Relaxed structures from a DFT study of these cases:
- the reaction Hf* + pyridine(g) → Hf(py)* (py = pyridine) at the added Hf atom (originally bonded to 6 F) on HfF4(100) with one added HfF4 unit
- the reaction Hf(py)* + 4 F* → HfF4(py)(g) (py = pyridine) at the added Hf atom (originally bonded to 6 F) on HfF4(100) with one added HfF4 unit
- the reaction Hf* + 4 F* → HfF4(g) at the added Hf atom (originally bonded to 6 F) on HfF4(100) with one added HfF4 unit
- the reaction Hf* + 4 F* + pyridine(g) → HfF4(py)(g) (py = pyridine) at the added Hf atom (originally bonded to 6 F) on HfF4(100) with one added HfF4 unit
- the etch reaction HfF4(s) + pyridine(g) → HfF4(py)(g) (py = pyridine) of bulk HfF4 (C2/c)
- the added Hf atom (originally bonded to 6 F) carrying 1 py (py = pyridine) on HfF4(100) with one added HfF4 unit

They can include metastable forms and reference structures, such as a clean host or a free molecule. Learned potentials proposed many of the starting structures, and made any amorphous part.

A slab (C5F132H5Hf33N), relaxed in r2SCAN+rVV10 with the first 54 atoms held:
176
Lattice="12.5099 0 0 -3.1301 12.1119 0 0 0 35" pbc="T T F"
F 6.862 3.337 6
F -0.847 4.198 6.009
F -0.958 9.393 6
F 3.844 10.254 6.009
F 12.185 1.041 6.611
F 3.534 3.062 6.595
F 4.365 7.097 6.611
F 8.224 9.118 6.595
F 9.27 5.714 6.898
F 1.45 11.769 6.898
F 7.005 0.626 7.086
F -0.815 6.682 7.086
F 9.272 3.13 7.294
F 1.452 9.186 7.294
Hf 7.364 2.529 7.61
Hf 10.753 4.718 7.566
Hf -0.456 8.585 7.61
Hf 2.933 10.774 7.566
F 1.586 2.205 8.095
F 6.276 8.261 8.095
F 4.196 5.037 8.199
F 8.885 11.093 8.199
F 5.468 2.561 8.308
F 10.158 8.617 8.308
F 11.482 2.902 8.389
F 3.661 8.958 8.389
Hf -0.117 1.059 8.47
Hf 3.429 3.119 8.461
Hf 4.573 7.115 8.47
Hf 8.118 9.175 8.461
F 7.421 4.031 8.985
F -0.319 5.206 9.028
F -0.399 10.087 8.985
F 4.371 11.262 9.028
F 1.973 4.347 9.243
F 6.662 10.404 9.243
F 10.512 0.708 9.254
F 3.602 1.217 9.28
F 8.157 1.512 9.276
F 6.129 6.044 9.302
F 2.691 6.764 9.254
F 8.292 7.274 9.28
F 0.337 7.568 9.277
F -1.691 12.1 9.302
F 9.638 5.04 9.384
F 1.818 11.096 9.384
F 0.243 1.979 10.409
F 4.248 3.604 10.396
Hf 7.881 5.522 10.368
Hf 1.084 5.927 10.354
F 4.932 8.034 10.409
F 8.938 9.661 10.396
Hf 0.06 11.578 10.368
Hf 5.774 11.983 10.354
F 7.174 0.326 11.423
F 6.287 4.595 11.42
F 2.771 5.39 11.432
F -0.662 6.379 11.411
F 0.851 9.93 11.402
F 5.284 10.254 11.445
F -1.523 10.653 11.411
F 7.445 11.442 11.423
F 4.667 0.394 11.494
F 2.288 0.931 11.511
F 9.455 1.523 11.509
F 8.677 3.911 11.457
F 0.612 4.201 11.474
F 9.349 6.427 11.526
F 6.974 6.973 11.518
F 1.63 7.556 11.525
F -0.02 0.387 12.291
Hf 0.913 2.268 12.337
Hf 4.385 4.421 12.318
F 4.693 6.435 12.339
Hf 5.608 8.328 12.329
F 7.475 9.129 12.349
Hf 9.072 10.48 12.299
F 2.793 3.076 12.388
F 5.194 2.574 12.728
F 3.615 8.599 12.728
F 9.863 8.623 12.725
F 11.437 2.585 12.764
F 2.572 10.798 12.956
Hf 5.968 0.703 13.119
F 7.563 2.05 13.127
Hf 9.422 2.867 13.124
F 10.331 4.76 13.141
Hf 10.656 6.777 13.143
F -0.258 8.14 13.122
Hf 1.621 8.939 13.086
F -0.143 5.76 13.846
F 8.038 4.218 13.948
F 5.658 4.766 13.944
F 5.595 9.684 13.921
F 0.322 10.328 13.863
F -2.139 10.821 13.891
F 4.055 0.546 13.96
F 9.736 0.942 13.987
F 1.558 1.162 13.988
F 0.965 3.572 14.007
F 3.157 4.903 14.028
F 8.695 6.604 14.006
F 6.284 7.282 14.036
F 7.879 10.929 13.97
F 4.443 11.828 14.014
F 1.914 7.108 14.079
F 2.454 9.4 15.014
Hf -0.663 11.708 15.041
F 6.103 1.439 15.078
F 10.046 3.156 15.065
Hf 1.404 5.293 15.081
Hf 7.148 5.69 15.08
F -1.724 7.433 15.062
Hf 6.155 11.309 15.09
F -0.962 9.813 15.897
F 2.834 1.292 16.147
F -0.246 4.374 16.089
F 6.989 9.683 16.059
F 1.089 11.313 16.143
F 8.414 0.779 16.198
F 6.702 3.877 16.169
F 8.825 5.151 16.182
F 5.389 6.046 16.167
F 0.426 6.733 16.153
F 4.539 10.447 16.188
F -2.289 11.928 16.293
F 2.202 3.852 16.406
F 2.796 6.274 16.381
F 7.546 7.228 16.43
F 7.588 12.063 16.378
Hf 2.599 10.202 16.926
Hf 6.954 1.993 16.974
Hf 10.432 4.104 16.979
F 1.104 8.839 17.037
F 11.295 2.216 17.102
Hf -0.897 8.058 17.104
F 4.919 2.335 17.159
F 10.749 6.111 17.245
F 6.296 0.033 17.336
F 9.622 8.462 17.281
F 8.743 2.944 17.375
F 3.622 8.499 17.55
Hf 3.024 2.566 17.84
Hf 4.181 6.519 17.827
Hf 12.097 0.466 17.878
F 1.057 1.984 17.909
Hf 7.57 8.736 17.894
F 4.095 4.514 17.976
F 8.543 10.553 18.14
F 5.955 7.234 18.376
F -0.866 9.778 18.378
F 6.097 9.778 18.538
F 3.45 0.689 18.584
F 1.739 10.609 18.691
F 10.653 4.071 18.846
F -0.272 7.383 18.771
F 6.825 2.108 18.852
F -2.049 11.926 19.087
F 11.009 0.792 19.381
F 3.332 6.572 19.498
F 8.233 8.025 19.519
F 2.737 3.091 19.619
Hf -0.16 11.089 19.845
H -0.787 8.229 20.896
N -1.799 10.027 21.03
F 0.892 9.974 20.962
F 2.815 0.345 21.146
C -1.663 8.717 21.301
H -2.931 11.738 21.286
C 9.642 10.682 21.513
C 9.919 8.023 22.053
H 10.066 6.967 22.233
C 8.673 10.05 22.268
C 8.812 8.698 22.544
H 7.826 10.619 22.628
H 8.063 8.176 23.127

A slab (C5F132H5Hf33N), relaxed in r2SCAN+rVV10 with the first 54 atoms held:
176
Lattice="12.5099 0 0 -3.1301 12.1119 0 0 0 35" pbc="T T F"
F 6.862 3.337 6
F -0.847 4.198 6.009
F -0.958 9.393 6
F 3.844 10.254 6.009
F 12.185 1.041 6.611
F 3.534 3.062 6.595
F 4.365 7.097 6.611
F 8.224 9.118 6.595
F 9.27 5.714 6.898
F 1.45 11.769 6.898
F 7.005 0.626 7.086
F -0.815 6.682 7.086
F 9.272 3.13 7.294
F 1.452 9.186 7.294
Hf 7.364 2.529 7.61
Hf 10.753 4.718 7.566
Hf -0.456 8.585 7.61
Hf 2.933 10.774 7.566
F 1.586 2.205 8.095
F 6.276 8.261 8.095
F 4.196 5.037 8.199
F 8.885 11.093 8.199
F 5.468 2.561 8.308
F 10.158 8.617 8.308
F 11.482 2.902 8.389
F 3.661 8.958 8.389
Hf -0.117 1.059 8.47
Hf 3.429 3.119 8.461
Hf 4.573 7.115 8.47
Hf 8.118 9.175 8.461
F 7.421 4.031 8.985
F -0.319 5.206 9.028
F -0.399 10.087 8.985
F 4.371 11.262 9.028
F 1.973 4.347 9.243
F 6.662 10.404 9.243
F 10.512 0.708 9.254
F 3.602 1.217 9.28
F 8.157 1.512 9.276
F 6.129 6.044 9.302
F 2.691 6.764 9.254
F 8.292 7.274 9.28
F 0.337 7.568 9.277
F -1.691 12.1 9.302
F 9.638 5.04 9.384
F 1.818 11.096 9.384
F 0.243 1.979 10.409
F 4.248 3.604 10.396
Hf 7.881 5.522 10.368
Hf 1.084 5.927 10.354
F 4.932 8.034 10.409
F 8.938 9.661 10.396
Hf 0.06 11.578 10.368
Hf 5.774 11.983 10.354
F 7.157 0.327 11.401
F 8.671 3.911 11.447
F 6.285 4.591 11.414
F 2.77 5.388 11.43
F -0.669 6.404 11.403
F 0.874 9.924 11.385
F 5.29 10.259 11.45
F -1.522 10.658 11.426
F 7.459 11.448 11.416
F 4.65 0.381 11.525
F 2.284 0.93 11.511
F 9.453 1.514 11.512
F 0.607 4.206 11.472
F 9.347 6.448 11.504
F 6.968 6.965 11.524
F 1.614 7.547 11.539
F -0.014 0.392 12.324
Hf 0.916 2.261 12.338
Hf 4.384 4.42 12.31
F 4.685 6.434 12.343
Hf 5.603 8.326 12.333
F 7.477 9.124 12.348
Hf 9.075 10.483 12.31
F 2.785 3.077 12.377
F 5.18 2.57 12.73
F 11.434 2.59 12.732
F 3.608 8.609 12.732
F 9.872 8.635 12.727
F 2.587 10.808 13.003
Hf 5.979 0.712 13.12
F 7.556 2.073 13.088
Hf 9.428 2.871 13.11
F 10.321 4.766 13.092
Hf 10.644 6.781 13.118
Hf 1.612 8.955 13.106
F -0.255 8.145 13.186
F 0.273 10.426 13.733
F -0.168 5.755 13.817
F 5.676 4.749 13.923
F 5.592 9.675 13.922
F 4.508 11.865 13.93
F 4.103 0.58 14.04
F 9.748 0.991 14.016
F 1.598 1.165 14.017
F 0.93 3.568 13.986
F 8.055 4.193 13.97
F 3.166 4.868 14.028
F 8.666 6.583 13.965
F 1.957 7.06 14.035
F 6.271 7.274 14.036
F -2.176 10.836 13.952
F 7.849 10.934 13.951
F 10.106 3.215 15.038
Hf 1.389 5.304 15.025
F -1.79 7.389 15.044
F 2.241 9.378 15.035
F 6.159 1.429 15.092
Hf 7.148 5.675 15.065
Hf 6.136 11.317 15.07
Hf -0.61 11.699 15.058
F -0.853 9.722 15.812
F 0.423 6.854 16.044
F -0.211 4.44 16.117
F 5.376 5.982 16.124
F 6.943 9.708 16.085
F 4.478 10.526 16.09
F 8.437 0.762 16.235
F 2.869 1.267 16.236
F 6.707 3.845 16.175
F 8.809 5.158 16.197
F 2.179 3.747 16.272
F 1.044 11.269 16.252
F 7.647 12.075 16.301
F 7.509 7.225 16.408
F -2.178 11.834 16.416
F 2.66 6.082 16.458
F 3.769 8.258 16.714
Hf 6.957 1.97 17.006
F 11.33 2.231 17.021
Hf 10.435 4.111 16.952
Hf -0.917 8.049 17.046
Hf 2.671 10.135 17.06
F 4.916 2.337 17.247
F 10.754 6.109 17.206
F 9.599 8.462 17.164
F 1.13 8.828 17.315
F 6.264 0.039 17.39
F 8.769 2.932 17.356
Hf 4.185 6.591 17.71
Hf 12.057 0.482 17.824
Hf 2.994 2.696 17.791
F 1.055 1.92 17.914
Hf 7.591 8.74 17.878
F 4.101 4.564 17.95
F 8.607 10.562 18.084
F 5.944 7.298 18.349
F -1.082 9.864 18.312
F 6.227 9.838 18.615
F 3.524 9.651 18.691
F 3.34 0.941 18.839
F 10.704 4.052 18.816
F -0.452 7.426 18.781
F 1.434 10.861 18.815
F 6.873 2.138 18.886
F 10.89 0.799 19.259
F 3.234 6.812 19.326
F -2.189 11.952 19.303
F 2.478 3.39 19.475
F 8.342 8.041 19.481
Hf -0.321 11.215 19.627
H 1.994 9.073 20.498
N -0.044 9.315 20.779
C 1.099 8.626 20.915
H -2.102 9.365 21.081
C -1.193 8.787 21.234
F -0.306 11.946 21.371
C 1.125 7.385 21.525
H 2.061 6.852 21.596
C -1.245 7.549 21.838
C -0.062 6.835 21.984
H 10.313 7.149 22.159
H -0.071 5.851 22.435

A slab (C5F132H5Hf33N), relaxed in r2SCAN+rVV10 with the first 54 atoms held:
176
Lattice="12.5099 0 0 -3.1301 12.1119 0 0 0 35" pbc="T T F"
F 6.862 3.337 6
F -0.847 4.198 6.009
F -0.958 9.393 6
F 3.844 10.254 6.009
F 12.185 1.041 6.611
F 3.534 3.062 6.595
F 4.365 7.097 6.611
F 8.224 9.118 6.595
F 9.27 5.714 6.898
F 1.45 11.769 6.898
F 7.005 0.626 7.086
F -0.815 6.682 7.086
F 9.272 3.13 7.294
F 1.452 9.186 7.294
Hf 7.364 2.529 7.61
Hf 10.753 4.718 7.566
Hf -0.456 8.585 7.61
Hf 2.933 10.774 7.566
F 1.586 2.205 8.095
F 6.276 8.261 8.095
F 4.196 5.037 8.199
F 8.885 11.093 8.199
F 5.468 2.561 8.308
F 10.158 8.617 8.308
F 11.482 2.902 8.389
F 3.661 8.958 8.389
Hf -0.117 1.059 8.47
Hf 3.429 3.119 8.461
Hf 4.573 7.115 8.47
Hf 8.118 9.175 8.461
F 7.421 4.031 8.985
F -0.319 5.206 9.028
F -0.399 10.087 8.985
F 4.371 11.262 9.028
F 1.973 4.347 9.243
F 6.662 10.404 9.243
F 10.512 0.708 9.254
F 3.602 1.217 9.28
F 8.157 1.512 9.276
F 6.129 6.044 9.302
F 2.691 6.764 9.254
F 8.292 7.274 9.28
F 0.337 7.568 9.277
F -1.691 12.1 9.302
F 9.638 5.04 9.384
F 1.818 11.096 9.384
F 0.243 1.979 10.409
F 4.248 3.604 10.396
Hf 7.881 5.522 10.368
Hf 1.084 5.927 10.354
F 4.932 8.034 10.409
F 8.938 9.661 10.396
Hf 0.06 11.578 10.368
Hf 5.774 11.983 10.354
F 7.175 0.33 11.424
F 6.289 4.593 11.421
F 2.773 5.39 11.429
F -0.665 6.378 11.405
F 0.841 9.927 11.399
F 5.284 10.256 11.447
F -1.528 10.655 11.406
F 7.447 11.445 11.422
F 4.661 0.401 11.496
F 2.285 0.93 11.512
F 9.454 1.523 11.511
F 8.682 3.913 11.461
F 0.613 4.2 11.474
F 9.349 6.424 11.53
F 6.976 6.973 11.518
F 1.63 7.551 11.53
F -0.021 0.392 12.302
Hf 0.914 2.267 12.339
Hf 4.387 4.421 12.318
F 4.697 6.433 12.337
Hf 5.609 8.327 12.329
F 7.473 9.132 12.347
Hf 9.071 10.481 12.298
F 2.795 3.076 12.39
F 5.195 2.574 12.734
F 3.616 8.593 12.72
F 9.857 8.624 12.731
F 11.436 2.586 12.769
F 2.574 10.799 12.916
Hf 5.968 0.701 13.12
F 7.564 2.046 13.136
Hf 9.422 2.866 13.128
Hf 10.658 6.78 13.142
F -0.262 8.147 13.114
Hf 1.625 8.944 13.081
F 10.333 4.761 13.16
F -0.126 5.767 13.822
F 8.033 4.222 13.943
F 5.654 4.767 13.949
F 5.592 9.68 13.923
F 0.337 10.323 13.878
F -2.128 10.826 13.876
F 4.061 0.538 13.975
F 9.727 0.93 13.987
F 1.574 1.168 13.995
F 0.965 3.571 14.002
F 3.15 4.918 14.02
F 8.697 6.608 14.009
F 6.288 7.282 14.034
F 7.883 10.926 13.974
F 4.426 11.816 14.03
F 1.907 7.136 14.107
F 2.507 9.444 14.981
Hf -0.667 11.699 15.046
F 6.102 1.441 15.082
F 10.024 3.141 15.073
Hf 1.396 5.297 15.073
Hf 7.154 5.692 15.081
F -1.712 7.415 15.066
Hf 6.153 11.3 15.096
F -0.994 9.816 15.882
F -0.266 4.358 16.061
F 6.999 9.68 16.059
F 8.401 0.775 16.205
F 2.826 1.263 16.197
F 6.703 3.875 16.174
F 8.829 5.148 16.181
F 5.392 6.053 16.161
F 0.413 6.687 16.176
F 4.555 10.446 16.214
F 1.074 11.306 16.165
F -2.317 11.938 16.265
F 2.19 3.841 16.387
F 2.796 6.258 16.381
F 7.56 7.226 16.437
F 7.569 12.065 16.39
F 1.115 8.811 16.916
Hf 2.602 10.191 16.911
Hf 6.947 1.99 16.977
Hf 10.432 4.101 16.985
F 11.301 2.208 17.09
F 4.907 2.325 17.146
Hf -0.882 8.062 17.115
F 10.751 6.107 17.276
F 9.642 8.478 17.31
F 6.273 0.025 17.355
F 8.738 2.94 17.39
F 3.615 8.485 17.548
Hf 3.018 2.598 17.827
Hf 4.189 6.519 17.82
Hf 12.098 0.462 17.868
F 1.061 1.976 17.925
F 4.114 4.505 17.946
Hf 7.581 8.729 17.911
F 8.525 10.564 18.149
F -0.756 9.823 18.327
F 5.96 7.218 18.376
F 6.091 9.76 18.533
F 3.476 0.789 18.717
F 1.728 10.478 18.681
F 10.681 4.037 18.847
F -0.221 7.417 18.766
F 6.794 2.123 18.856
F -2.019 11.887 19.039
F 11.079 0.832 19.412
F 3.356 6.533 19.502
F 8.224 8.018 19.534
F 2.654 3.216 19.576
Hf -0.15 11.108 19.854
F -1.225 10.024 20.959
F 1.317 11.102 21.063
H 0.341 0.223 21.204
N 2.354 0.684 21.291
H 4.32 1.262 21.539
C 1.069 0.91 21.61
C 3.297 1.491 21.806
C 0.683 1.964 22.417
H -0.367 2.114 22.626
C 2.987 2.558 22.627
C 1.657 2.81 22.928
H 3.781 3.186 23.005
H 1.383 3.652 23.55

A slab (C5F132H5Hf33N), relaxed in r2SCAN+rVV10 with the first 54 atoms held:
176
Lattice="12.5099 0 0 -3.1301 12.1119 0 0 0 35" pbc="T T F"
F 6.862 3.337 6
F -0.847 4.198 6.009
F -0.958 9.393 6
F 3.844 10.254 6.009
F 12.185 1.041 6.611
F 3.534 3.062 6.595
F 4.365 7.097 6.611
F 8.224 9.118 6.595
F 9.27 5.714 6.898
F 1.45 11.769 6.898
F 7.005 0.626 7.086
F -0.815 6.682 7.086
F 9.272 3.13 7.294
F 1.452 9.186 7.294
Hf 7.364 2.529 7.61
Hf 10.753 4.718 7.566
Hf -0.456 8.585 7.61
Hf 2.933 10.774 7.566
F 1.586 2.205 8.095
F 6.276 8.261 8.095
F 4.196 5.037 8.199
F 8.885 11.093 8.199
F 5.468 2.561 8.308
F 10.158 8.617 8.308
F 11.482 2.902 8.389
F 3.661 8.958 8.389
Hf -0.117 1.059 8.47
Hf 3.429 3.119 8.461
Hf 4.573 7.115 8.47
Hf 8.118 9.175 8.461
F 7.421 4.031 8.985
F -0.319 5.206 9.028
F -0.399 10.087 8.985
F 4.371 11.262 9.028
F 1.973 4.347 9.243
F 6.662 10.404 9.243
F 10.512 0.708 9.254
F 3.602 1.217 9.28
F 8.157 1.512 9.276
F 6.129 6.044 9.302
F 2.691 6.764 9.254
F 8.292 7.274 9.28
F 0.337 7.568 9.277
F -1.691 12.1 9.302
F 9.638 5.04 9.384
F 1.818 11.096 9.384
F 0.243 1.979 10.409
F 4.248 3.604 10.396
Hf 7.881 5.522 10.368
Hf 1.084 5.927 10.354
F 4.932 8.034 10.409
F 8.938 9.661 10.396
Hf 0.06 11.578 10.368
Hf 5.774 11.983 10.354
F 7.161 0.312 11.411
F 6.281 4.593 11.417
F 2.767 5.392 11.437
F -0.652 6.388 11.425
F 0.866 9.935 11.401
F 5.293 10.254 11.443
F -1.518 10.653 11.42
F 7.458 11.446 11.412
F 4.657 0.382 11.518
F 2.286 0.929 11.512
F 9.459 1.521 11.505
F 8.664 3.913 11.452
F 0.611 4.201 11.478
F 9.35 6.446 11.51
F 6.969 6.965 11.523
F 1.625 7.563 11.514
F -0.011 0.389 12.311
Hf 0.915 2.264 12.345
Hf 4.38 4.42 12.316
F 4.686 6.433 12.347
Hf 5.607 8.324 12.327
F 7.481 9.121 12.345
Hf 9.079 10.48 12.298
F 2.783 3.078 12.376
F 5.172 2.57 12.73
F 11.438 2.588 12.749
F 3.613 8.605 12.72
F 9.873 8.631 12.729
F 2.578 10.8 13.016
Hf 5.971 0.713 13.118
F 7.555 2.072 13.067
Hf 9.425 2.878 13.11
F 10.32 4.767 13.086
Hf 10.646 6.78 13.147
Hf 1.616 8.934 13.091
F -0.252 8.131 13.17
F 0.296 10.369 13.809
F 5.678 4.754 13.929
F -0.181 5.747 13.882
F 5.595 9.688 13.903
F -2.163 10.829 13.933
F 7.861 10.946 13.929
F 4.098 0.548 14.033
F 9.733 0.992 13.998
F 1.592 1.154 14.01
F 0.951 3.569 14.016
F 8.049 4.184 13.995
F 8.662 6.58 13.971
F 1.937 7.026 14.008
F 6.268 7.281 14.039
F 4.475 11.867 13.972
F 3.172 4.849 14.05
F 10.111 3.232 15.036
F 2.324 9.281 15.015
Hf 6.156 11.322 15.05
F 6.15 1.496 15.066
Hf 1.404 5.303 15.073
Hf 7.14 5.682 15.073
F -1.784 7.402 15.064
Hf -0.638 11.685 15.068
F -0.918 9.755 15.861
F 6.996 9.721 16.046
F -0.202 4.457 16.145
F 5.376 6.004 16.14
F 0.449 6.869 16.117
F 4.544 10.478 16.1
F 8.437 0.756 16.227
F 2.873 1.261 16.196
F 6.695 3.878 16.209
F 8.823 5.196 16.203
F 1.065 11.244 16.235
F 7.648 12.108 16.244
F 2.19 3.777 16.396
F 2.75 6.154 16.414
F 7.517 7.251 16.398
F -2.229 11.88 16.393
Hf 2.691 10.16 16.948
Hf 6.975 1.982 16.984
F 11.343 2.273 16.999
Hf 10.44 4.147 16.957
Hf -0.89 8.104 17.137
F 3.785 8.342 17.1
F 6.236 0.058 17.273
F 4.924 2.294 17.277
F 8.777 2.95 17.322
F 10.788 6.144 17.268
F 9.618 8.486 17.26
F 1.105 8.918 17.296
Hf 11.999 0.509 17.817
Hf 3.006 2.557 17.837
Hf 4.202 6.503 17.8
F 1.042 1.936 17.933
Hf 7.554 8.736 17.867
F 4.044 4.493 18.019
F 8.482 10.582 18.087
F 5.992 7.155 18.39
F -0.986 9.965 18.375
F 6.045 9.719 18.497
F 3.291 0.594 18.686
F 10.677 4.05 18.822
F 2.893 10.129 18.81
F 6.918 2.082 18.866
F -0.433 7.521 18.885
F 10.673 0.818 19.12
F -2.413 12.04 19.341
F 3.268 6.735 19.411
F 8.253 8.094 19.511
F 2.731 3.01 19.644
Hf -0.579 11.226 19.983
F 0.872 10.172 20.555
H -0.684 8.298 21.004
N -1.986 9.899 21.147
F 2.468 0.332 21.431
C -1.636 8.624 21.401
H 9.107 11.389 21.391
C 9.347 10.358 21.613
C 10.057 7.771 22.117
H 10.373 6.75 22.282
C 8.485 9.56 22.338
C 8.843 8.243 22.591
H 7.546 9.969 22.683
H 8.178 7.591 23.145

A molecule (C5F4H5HfN), relaxed in r2SCAN+rVV10:
16
C5F4H5HfN
Hf -1.1 2.007 -1.384
F -1.931 3.435 -2.336
F -2.364 0.631 -1.801
F 0.559 1.896 -2.31
F -1.037 2.837 0.34
N -0.182 0.205 -0.094
C -0.308 -1.062 -0.514
C 0.304 -2.123 0.13
C 1.076 -1.868 1.254
C 1.205 -0.558 1.695
C 0.561 0.447 0.995
H -0.932 -1.211 -1.386
H 0.171 -3.128 -0.246
H 1.566 -2.677 1.781
H 1.792 -0.313 2.569
H 0.619 1.483 1.306
